Relaxed structures from a DFT study of the Σ17 (410)[001] symmetric tilt grain boundary in diamond-cubic Ge

They can include metastable forms and reference structures, such as a clean host or a free molecule. Learned potentials proposed many of the starting structures, and made any amorphous part.

One form of the boundary (Ge88), relaxed in r2SCAN:
88
Lattice="5.6767 0 0 -2.8383 11.7027 0 0 0 30.5473" pbc="T T T"
Ge 1.178 11.375 0.205
Ge 2.627 4.183 0.57
Ge -1.649 8.618 0.882
Ge -0.253 1.431 1.203
Ge 1.191 5.946 1.489
Ge -0.223 10.325 1.927
Ge 4.033 3.147 2.315
Ge 2.604 7.604 2.63
Ge 1.148 0.35 2.873
Ge -0.189 4.937 3.226
Ge 1.238 9.369 3.671
Ge 2.54 2.006 3.955
Ge 4.026 6.57 4.373
Ge 2.602 11.189 4.691
Ge 1.2 3.803 4.895
Ge -0.248 8.371 5.322
Ge 3.95 1.143 5.804
Ge 3.122 4.906 6.006
Ge -0.676 3.262 6.449
Ge -1.575 10.224 6.355
Ge 0.783 7.497 7.341
Ge 2.743 0.125 7.77
Ge 2.677 9.051 7.898
Ge 1.832 5.396 8.007
Ge 0.308 3.564 8.705
Ge -1.111 7.872 8.894
Ge 1.503 10.615 9.3
Ge 1.643 1.626 9.582
Ge 3.21 6.131 9.833
Ge 4.583 4.327 10.632
Ge 0.203 8.984 10.555
Ge 0.205 0.032 10.873
Ge 1.676 7.204 11.425
Ge 3.056 2.6 11.484
Ge -1.284 10.03 12.117
Ge 0.262 5.433 12.372
Ge 4.485 0.99 12.662
Ge 3.053 8.24 13.132
Ge 1.688 3.679 13.297
Ge 0.231 11.009 13.769
Ge -1.174 6.499 14.084
Ge 0.225 2.029 14.411
Ge 1.615 9.249 14.813
Ge 3.079 4.743 15.038
Ge 1.66 0.328 15.479
Ge 0.211 7.52 15.843
Ge 4.488 3.085 16.156
Ge 3.092 10.272 16.477
Ge 1.647 5.756 16.762
Ge 3.062 1.377 17.2
Ge -1.194 8.556 17.589
Ge 0.234 4.098 17.904
Ge 1.691 11.353 18.147
Ge 3.027 6.765 18.499
Ge 1.6 2.334 18.945
Ge 0.299 9.697 19.229
Ge -1.188 5.133 19.647
Ge 0.237 0.513 19.965
Ge 1.638 7.899 20.169
Ge 3.086 3.331 20.596
Ge -1.111 10.56 21.078
Ge -0.284 6.796 21.279
Ge 4.413 1.478 21.629
Ge 3.514 8.44 21.722
Ge 2.055 4.206 22.615
Ge 0.095 11.578 23.043
Ge 0.161 2.652 23.172
Ge 1.007 6.306 23.28
Ge 2.53 8.139 23.979
Ge 3.95 3.831 24.167
Ge 1.335 1.088 24.574
Ge 1.196 10.077 24.856
Ge -0.371 5.572 25.107
Ge 2.635 2.718 25.829
Ge -1.745 7.376 25.905
Ge 2.633 11.671 26.147
Ge 1.162 4.498 26.699
Ge -0.217 9.102 26.758
Ge 4.122 1.673 27.391
Ge 2.577 6.27 27.646
Ge -1.647 10.713 27.935
Ge -0.215 3.463 28.405
Ge 1.151 8.024 28.571
Ge 2.608 0.694 29.043
Ge 4.012 5.204 29.358
Ge 2.613 9.673 29.684
Ge 1.224 2.453 30.087
Ge -0.24 6.96 30.312

One form of the boundary (Ge88), relaxed in r2SCAN:
88
Lattice="5.6767 0 0 -2.8383 11.7027 0 0 0 30.43" pbc="T T T"
Ge 2.291 7.25 0.169
Ge 0.91 0 0.555
Ge -0.547 4.452 0.942
Ge 0.9 8.947 1.226
Ge 2.3 1.734 1.618
Ge 3.709 6.214 1.903
Ge 2.334 10.684 2.261
Ge 0.814 3.407 2.698
Ge -0.498 7.905 2.936
Ge 3.756 0.7 3.313
Ge 2.232 5.172 3.586
Ge -1.832 9.683 3.921
Ge 5.095 2.365 4.513
Ge 0.879 6.894 4.705
Ge -0.438 11.405 5.077
Ge 3.502 4.108 5.351
Ge 2.415 8.673 5.558
Ge 0.942 1.308 6.256
Ge -0.735 5.807 6.285
Ge 1.155 10.4 6.7
Ge 2.04 3.254 7.226
Ge 3.729 7.622 7.296
Ge 0 4.487 8.163
Ge 0 8.908 8.163
Ge 2.838 11.7 8.163
Ge 1.948 7.622 9.03
Ge 3.637 3.254 9.1
Ge -1.155 10.4 9.626
Ge 0.735 5.807 10.041
Ge 4.735 1.308 10.07
Ge 3.262 8.673 10.769
Ge 2.174 4.108 10.975
Ge 0.438 11.405 11.249
Ge -0.879 6.894 11.621
Ge 0.582 2.365 11.813
Ge 1.832 9.683 12.405
Ge 3.445 5.172 12.74
Ge 1.921 0.7 13.013
Ge 0.498 7.905 13.39
Ge -0.814 3.407 13.628
Ge -2.334 10.684 14.065
Ge 1.968 6.214 14.423
Ge 3.377 1.734 14.708
Ge -0.9 8.947 15.1
Ge 0.547 4.452 15.384
Ge 4.767 0 15.771
Ge 3.385 7.25 16.157
Ge 1.938 2.756 16.441
Ge 0.538 9.969 16.833
Ge -0.871 5.489 17.118
Ge 0.505 1.019 17.476
Ge 2.025 8.296 17.913
Ge 3.336 3.797 18.151
Ge -0.917 11.003 18.528
Ge 0.607 6.531 18.801
Ge 4.67 2.02 19.136
Ge -2.257 9.338 19.728
Ge 1.96 4.809 19.92
Ge 3.276 0.298 20.292
Ge -0.664 7.594 20.566
Ge 0.424 3.03 20.773
Ge 3.573 5.895 21.5
Ge 1.897 10.394 21.471
Ge 1.684 1.303 21.915
Ge 0.799 8.449 22.441
Ge -0.891 4.08 22.511
Ge 0 0.003 23.378
Ge 2.838 2.795 23.378
Ge 2.838 7.216 23.378
Ge 0.891 4.08 24.245
Ge -0.799 8.449 24.315
Ge 3.993 1.303 24.841
Ge 2.104 5.895 25.256
Ge -1.897 10.394 25.285
Ge -0.424 3.03 25.984
Ge 0.664 7.594 26.19
Ge 2.4 0.298 26.464
Ge 3.717 4.809 26.836
Ge 2.257 9.338 27.028
Ge 1.007 2.02 27.62
Ge -0.607 6.531 27.955
Ge 0.917 11.003 28.228
Ge 2.34 3.797 28.605
Ge 3.652 8.296 28.843
Ge 5.172 1.019 29.28
Ge 0.871 5.489 29.638
Ge -0.538 9.969 29.923
Ge 3.738 2.756 30.315

One form of the boundary (Ge88), relaxed in r2SCAN:
88
Lattice="5.6767 0 0 -2.8383 11.7027 0 0 0 30.7393" pbc="T T T"
Ge 0.579 0.262 0.188
Ge -0.907 4.738 0.57
Ge 0.531 9.224 0.851
Ge 1.929 2.038 1.225
Ge 3.336 6.482 1.548
Ge 1.999 10.938 1.882
Ge 0.484 3.702 2.327
Ge -0.904 8.175 2.573
Ge 3.449 1.025 2.849
Ge 1.904 5.435 3.287
Ge -2.261 9.923 3.61
Ge 4.777 2.684 4.121
Ge 0.442 7.112 4.335
Ge 2.078 -0.001 4.534
Ge 3.252 4.427 5.08
Ge 1.892 8.86 5.21
Ge 0.659 1.571 5.758
Ge -1 6.119 6.14
Ge 0.685 10.702 6.244
Ge 1.919 3.343 6.892
Ge 3.248 7.966 6.988
Ge 5.481 0.044 7.504
Ge -1.208 10.012 7.574
Ge -0.058 4.605 7.874
Ge 3.697 3.131 8.732
Ge 1.914 7.803 9.074
Ge -0.058 9.434 9.596
Ge 4.934 1.151 9.696
Ge 0.898 5.71 9.809
Ge 2.377 3.97 10.667
Ge -1.94 8.286 10.657
Ge 0.936 11.106 11.056
Ge 0.865 2.138 11.474
Ge -0.592 6.503 11.563
Ge 2.359 9.464 12.255
Ge 3.708 4.797 12.552
Ge 2.251 0.435 12.689
Ge 0.9 7.658 13.148
Ge -0.486 3.075 13.398
Ge -1.902 10.448 13.928
Ge 2.306 5.93 14.217
Ge 3.698 1.43 14.449
Ge -0.5 8.659 14.88
Ge 0.883 4.174 15.164
Ge 2.259 11.441 15.558
Ge 3.745 6.965 15.94
Ge 2.307 2.479 16.221
Ge 0.909 9.665 16.595
Ge -0.498 5.22 16.918
Ge 0.839 0.764 17.252
Ge 2.354 8.001 17.697
Ge 3.742 3.527 17.942
Ge -0.611 10.678 18.218
Ge 0.934 6.267 18.657
Ge 5.099 1.779 18.98
Ge -1.938 9.019 19.491
Ge 2.396 4.591 19.705
Ge 3.598 0.001 19.903
Ge -0.413 7.276 20.449
Ge 0.946 2.843 20.58
Ge 2.179 10.131 21.128
Ge 3.838 5.584 21.509
Ge 2.154 1.001 21.614
Ge 0.92 8.359 22.262
Ge -0.41 3.737 22.358
Ge 4.046 1.691 22.944
Ge -2.643 11.658 22.874
Ge 2.897 7.097 23.243
Ge -0.858 8.572 24.102
Ge 0.924 3.899 24.444
Ge 2.897 2.269 24.965
Ge -2.096 10.552 25.066
Ge 1.94 5.992 25.178
Ge 4.778 3.417 26.027
Ge 0.461 7.733 26.037
Ge 1.903 0.597 26.425
Ge 1.973 9.565 26.844
Ge 3.43 5.2 26.933
Ge 0.479 2.239 27.624
Ge -0.87 6.906 27.922
Ge 0.587 11.268 28.059
Ge 1.939 4.045 28.518
Ge 3.324 8.628 28.768
Ge 4.74 1.255 29.297
Ge 0.532 5.772 29.587
Ge -0.859 10.273 29.819
Ge 3.339 3.044 30.25
Ge 1.955 7.529 30.534

One form of the boundary (Ge178), relaxed in r2SCAN:
178
Lattice="11.3533 0 0 -2.8383 11.7027 0 0 0 31.2688" pbc="T T T"
Ge 2.699 2.78 0.25
Ge 8.373 2.767 0.263
Ge 1.334 7.232 0.591
Ge 7.026 7.24 0.557
Ge 5.612 0.001 0.926
Ge 11.153 -0.001 0.927
Ge 4.172 4.505 1.238
Ge 9.864 4.43 1.323
Ge -0.142 8.932 1.611
Ge 5.541 8.93 1.587
Ge 1.256 1.712 1.937
Ge 6.984 1.732 2.002
Ge 2.76 6.216 2.296
Ge 8.462 6.199 2.299
Ge 1.285 10.682 2.559
Ge 6.861 10.701 2.625
Ge 5.588 3.471 2.967
Ge -0.11 3.37 3.092
Ge -1.511 7.916 3.402
Ge 4.18 7.913 3.383
Ge 2.744 0.718 3.617
Ge 8.332 0.71 3.808
Ge 1.352 5.148 3.981
Ge 7.084 5.113 4.029
Ge 8.324 9.692 4.246
Ge 2.644 9.659 4.274
Ge 4.112 2.519 4.65
Ge 9.851 2.353 4.895
Ge -0.038 6.783 5.09
Ge 5.7 6.826 5.059
Ge -1.536 11.316 5.262
Ge 3.915 11.381 5.451
Ge 2.842 4.341 5.74
Ge 8.486 4.151 5.867
Ge 1.385 8.544 6.033
Ge 7.032 8.619 6.014
Ge 0.127 1.392 6.515
Ge 5.306 1.508 6.503
Ge 4.341 5.968 6.927
Ge -0.575 9.741 6.878
Ge -1.386 5.856 6.966
Ge 5.112 9.874 6.978
Ge 1.578 3.122 7.387
Ge 6.949 3.071 7.452
Ge 3.284 8.128 7.593
Ge 8.921 8.077 7.566
Ge 3.422 1.661 8.266
Ge 0.009 0.254 8.748
Ge 5.696 4.767 8.74
Ge 6.145 11.195 8.727
Ge -0.014 4.577 8.75
Ge -0.454 11.183 8.762
Ge 7.939 1.668 9.214
Ge 2.383 8.088 9.884
Ge 8.131 8.114 9.939
Ge 4.413 3.078 10.018
Ge 9.777 3.112 10.124
Ge 1.348 5.875 10.525
Ge 0.578 9.86 10.51
Ge 7.062 5.945 10.562
Ge 6.252 9.751 10.611
Ge -0.118 1.387 10.982
Ge 6.051 1.509 10.972
Ge 4.273 8.559 11.449
Ge -1.325 8.604 11.483
Ge 2.865 4.162 11.592
Ge 8.523 4.327 11.781
Ge 1.759 11.39 12.03
Ge 7.229 11.306 12.234
Ge 0.041 6.812 12.426
Ge 5.661 6.794 12.4
Ge 1.499 2.375 12.598
Ge 7.252 2.492 12.835
Ge 3.037 9.682 13.213
Ge 8.711 9.664 13.245
Ge 4.277 5.084 13.431
Ge 9.999 5.177 13.538
Ge 3.01 0.714 13.671
Ge 8.629 0.71 13.878
Ge 1.52 7.926 14.103
Ge 7.171 7.899 14.092
Ge 0.113 3.398 14.416
Ge 5.766 3.441 14.501
Ge -1.189 10.697 14.862
Ge 4.403 10.682 14.933
Ge 2.91 6.182 15.148
Ge 8.578 6.232 15.236
Ge 4.359 1.722 15.483
Ge 10.107 1.721 15.555
Ge 0.142 8.936 15.897
Ge 5.816 8.923 15.884
Ge 1.489 4.463 16.191
Ge 7.181 4.471 16.225
Ge 0.2 0.001 16.561
Ge 2.903 11.701 16.56
Ge 4.343 7.198 16.872
Ge -1.349 7.272 16.958
Ge 2.974 2.773 17.221
Ge 8.657 2.771 17.245
Ge 1.531 9.971 17.636
Ge 7.259 9.991 17.572
Ge 0.053 5.504 17.934
Ge 5.755 5.487 17.93
Ge 7.23 1.021 18.193
Ge 1.654 1.002 18.259
Ge 2.927 8.232 18.602
Ge 8.625 8.332 18.727
Ge 4.335 3.79 19.017
Ge 10.026 3.787 19.036
Ge 5.771 10.985 19.252
Ge 0.183 10.992 19.443
Ge 7.163 6.555 19.616
Ge 1.431 6.59 19.663
Ge 0.191 2.011 19.88
Ge 5.871 2.044 19.908
Ge 4.403 9.184 20.284
Ge -1.336 9.35 20.53
Ge 2.815 4.877 20.694
Ge 8.553 4.919 20.725
Ge 10.051 0.386 20.896
Ge 4.6 0.321 21.085
Ge 5.673 7.362 21.374
Ge 0.029 7.551 21.502
Ge 1.483 3.084 21.649
Ge 7.13 3.159 21.667
Ge 3.209 10.195 22.138
Ge 8.388 10.311 22.149
Ge 9.09 1.962 22.513
Ge 3.403 1.829 22.613
Ge 4.174 5.735 22.561
Ge 9.901 5.846 22.601
Ge 6.937 8.581 23.022
Ge 1.566 8.632 23.086
Ge -0.406 3.625 23.2
Ge 5.231 3.574 23.227
Ge 5.093 10.042 23.901
Ge 2.37 0.508 24.362
Ge 8.969 0.52 24.397
Ge 2.819 6.936 24.375
Ge 8.529 7.125 24.385
Ge 8.506 11.449 24.382
Ge 0.576 10.035 24.848
Ge 6.132 3.614 25.518
Ge 0.384 3.588 25.573
Ge 4.102 8.625 25.652
Ge -1.262 8.59 25.758
Ge 7.937 1.842 26.144
Ge 2.263 1.952 26.245
Ge 1.453 5.758 26.197
Ge 7.167 5.828 26.16
Ge 2.464 10.194 26.607
Ge 8.633 10.316 26.616
Ge 4.242 3.144 27.083
Ge 9.84 3.099 27.117
Ge 5.65 7.541 27.226
Ge -0.008 7.376 27.415
Ge 6.756 0.313 27.665
Ge 1.286 0.397 27.869
Ge 2.854 4.909 28.035
Ge 8.474 4.891 28.06
Ge 7.016 9.328 28.232
Ge 1.263 9.211 28.469
Ge 5.478 2.021 28.847
Ge -0.196 2.039 28.879
Ge 4.238 6.618 29.066
Ge -1.484 6.526 29.172
Ge 5.505 10.988 29.305
Ge -0.114 10.993 29.513
Ge 1.344 3.803 29.726
Ge 6.995 3.776 29.737
Ge 2.749 8.262 30.136
Ge 8.402 8.304 30.05
Ge 9.704 1.005 30.496
Ge 4.112 1.021 30.568
Ge 5.605 5.521 30.782
Ge -0.063 5.471 30.871
Ge 4.156 9.98 31.117
Ge -1.592 9.982 31.189

The cleaved cell (Ge88), relaxed in r2SCAN with forces of up to 0.13 eV/Å left:
88
Lattice="5.6767 0 0 -2.8383 11.7027 0 0 0 43.5473" pbc="T T F"
Ge 0.572 7.155 6.657
Ge 3.557 1.24 7.754
Ge 2.253 8.745 7.773
Ge 1.111 5.185 8.041
Ge -1.252 7.686 8.361
Ge -0.06 3.022 8.68
Ge 1.559 10.799 8.935
Ge 3.065 5.887 9.442
Ge 1.822 1.669 9.609
Ge 0.149 8.907 10.037
Ge 4.532 4.294 10.545
Ge -2.485 11.632 10.661
Ge 1.639 7.169 11.059
Ge 3.037 2.63 11.515
Ge -1.17 9.939 11.839
Ge 0.263 5.458 12.176
Ge 4.562 0.949 12.434
Ge 3.074 8.199 12.803
Ge 1.666 3.727 13.212
Ge 0.303 10.968 13.517
Ge -1.181 6.502 13.87
Ge 0.234 2.01 14.226
Ge 1.674 9.228 14.55
Ge 3.095 4.775 14.893
Ge 1.707 0.311 15.231
Ge 0.233 7.546 15.609
Ge 4.5 3.086 15.962
Ge 3.134 10.27 16.237
Ge 1.659 5.8 16.581
Ge 3.077 1.382 16.983
Ge -1.157 8.582 17.373
Ge 0.254 4.124 17.695
Ge 1.725 11.373 17.908
Ge 3.05 6.815 18.303
Ge 1.626 2.367 18.733
Ge 0.327 9.745 19.01
Ge -1.163 5.175 19.436
Ge 0.255 0.55 19.747
Ge 1.668 7.959 19.973
Ge 3.11 3.38 20.384
Ge -1.086 10.607 20.861
Ge -0.252 6.846 21.07
Ge 4.434 1.523 21.418
Ge 3.549 8.492 21.517
Ge 2.077 4.274 22.398
Ge 0.12 11.621 22.831
Ge 0.181 2.709 22.952
Ge 1.04 6.368 23.076
Ge 2.569 8.193 23.777
Ge 3.984 3.9 23.947
Ge 1.361 1.14 24.347
Ge 1.226 10.123 24.647
Ge -0.332 5.633 24.907
Ge 2.664 2.772 25.601
Ge -1.713 7.422 25.714
Ge 5.501 0.014 25.933
Ge 1.197 4.535 26.501
Ge -0.179 9.135 26.565
Ge 4.146 1.716 27.166
Ge 2.611 6.3 27.45
Ge -1.621 10.737 27.723
Ge -0.191 3.49 28.201
Ge 1.179 8.035 28.387
Ge 2.63 0.719 28.818
Ge 4.046 5.23 29.159
Ge 2.652 9.681 29.48
Ge 1.242 2.457 29.879
Ge -0.198 6.957 30.146
Ge 1.214 11.39 30.523
Ge 2.646 4.184 30.887
Ge -1.618 8.615 31.237
Ge -0.233 1.436 31.564
Ge 1.219 5.894 31.878
Ge -0.18 10.327 32.244
Ge 4.055 3.197 32.635
Ge 2.661 7.542 32.981
Ge 1.178 0.312 33.211
Ge -0.175 4.933 33.662
Ge 1.274 9.274 33.99
Ge 2.549 2.059 34.263
Ge 3.961 6.472 34.859
Ge 2.71 11.017 35.041
Ge 1.119 3.72 35.412
Ge -0.592 8.675 35.488
Ge 3.665 0.635 36.055
Ge 4.492 2.965 36.317
Ge 2.93 4.977 36.749
Ge -1.177 10.602 36.89

The cleaved cell (Ge88), relaxed in r2SCAN with forces of up to 0.17 eV/Å left:
88
Lattice="5.6767 0 0 -2.8383 11.7027 0 0 0 43.5473" pbc="T T F"
Ge -0.747 7.276 6.689
Ge 0.089 3.003 7.125
Ge 0.882 5.337 7.157
Ge 3.126 6.051 8.009
Ge 0.781 11.14 8.293
Ge 1.781 1.46 8.466
Ge 0.154 8.753 8.575
Ge 4.523 4.286 9.081
Ge -2.74 11.662 9.506
Ge 1.777 7.227 9.762
Ge 3.09 2.611 10.223
Ge -1.214 9.907 10.417
Ge 0.247 5.494 10.767
Ge 4.529 1.019 11.351
Ge 3.11 8.181 11.569
Ge 1.667 3.775 11.851
Ge 0.227 10.967 12.207
Ge -1.119 6.498 12.57
Ge 0.289 2.08 13.011
Ge 1.671 9.259 13.245
Ge 3.103 4.797 13.569
Ge 1.705 0.318 13.969
Ge 0.264 7.547 14.318
Ge 4.504 3.133 14.697
Ge 3.107 10.299 14.958
Ge 1.687 5.812 15.29
Ge 3.097 1.397 15.701
Ge -1.151 8.603 16.063
Ge 0.264 4.159 16.425
Ge 1.733 11.396 16.647
Ge 3.07 6.831 17.015
Ge 1.639 2.389 17.446
Ge 0.322 9.765 17.721
Ge -1.145 5.207 18.167
Ge 0.27 0.577 18.474
Ge 1.678 7.982 18.678
Ge 3.118 3.41 19.1
Ge -1.072 10.632 19.582
Ge -0.242 6.881 19.792
Ge 4.446 1.556 20.137
Ge 3.556 8.522 20.23
Ge 2.088 4.308 21.114
Ge 0.135 11.651 21.549
Ge 0.192 2.745 21.668
Ge 1.049 6.401 21.796
Ge 2.58 8.223 22.492
Ge 3.991 3.929 22.666
Ge 1.37 1.172 23.059
Ge 1.243 10.156 23.363
Ge -0.322 5.661 23.625
Ge 2.677 2.796 24.321
Ge -1.703 7.451 24.428
Ge 5.518 0.049 24.652
Ge 1.208 4.558 25.215
Ge -0.168 9.168 25.267
Ge 4.15 1.74 25.894
Ge 2.619 6.324 26.165
Ge -1.595 10.775 26.435
Ge -0.179 3.512 26.916
Ge 1.183 8.066 27.084
Ge 2.659 0.743 27.572
Ge 4.057 5.246 27.872
Ge 2.668 9.708 28.162
Ge 1.239 2.483 28.609
Ge -0.206 6.999 28.84
Ge 1.248 11.381 29.264
Ge 2.656 4.207 29.607
Ge -1.626 8.672 29.93
Ge -0.198 1.424 30.31
Ge 1.249 5.971 30.546
Ge -0.153 10.334 30.986
Ge 4.03 3.136 31.348
Ge 2.633 7.664 31.683
Ge 1.247 0.34 31.979
Ge -0.189 4.898 32.197
Ge 1.206 9.352 32.797
Ge 2.591 2.073 33.136
Ge 4.049 6.493 33.316
Ge 2.744 11.092 33.786
Ge 1.061 3.831 34.037
Ge -0.188 8.144 34.481
Ge 3.964 0.922 34.976
Ge 2.736 5.342 35.072
Ge 4.581 3.315 35.255
Ge -1.581 9.919 35.542
Ge 1.055 6.873 36.433
Ge 1.854 9.207 36.398
Ge 0.224 11.144 36.859
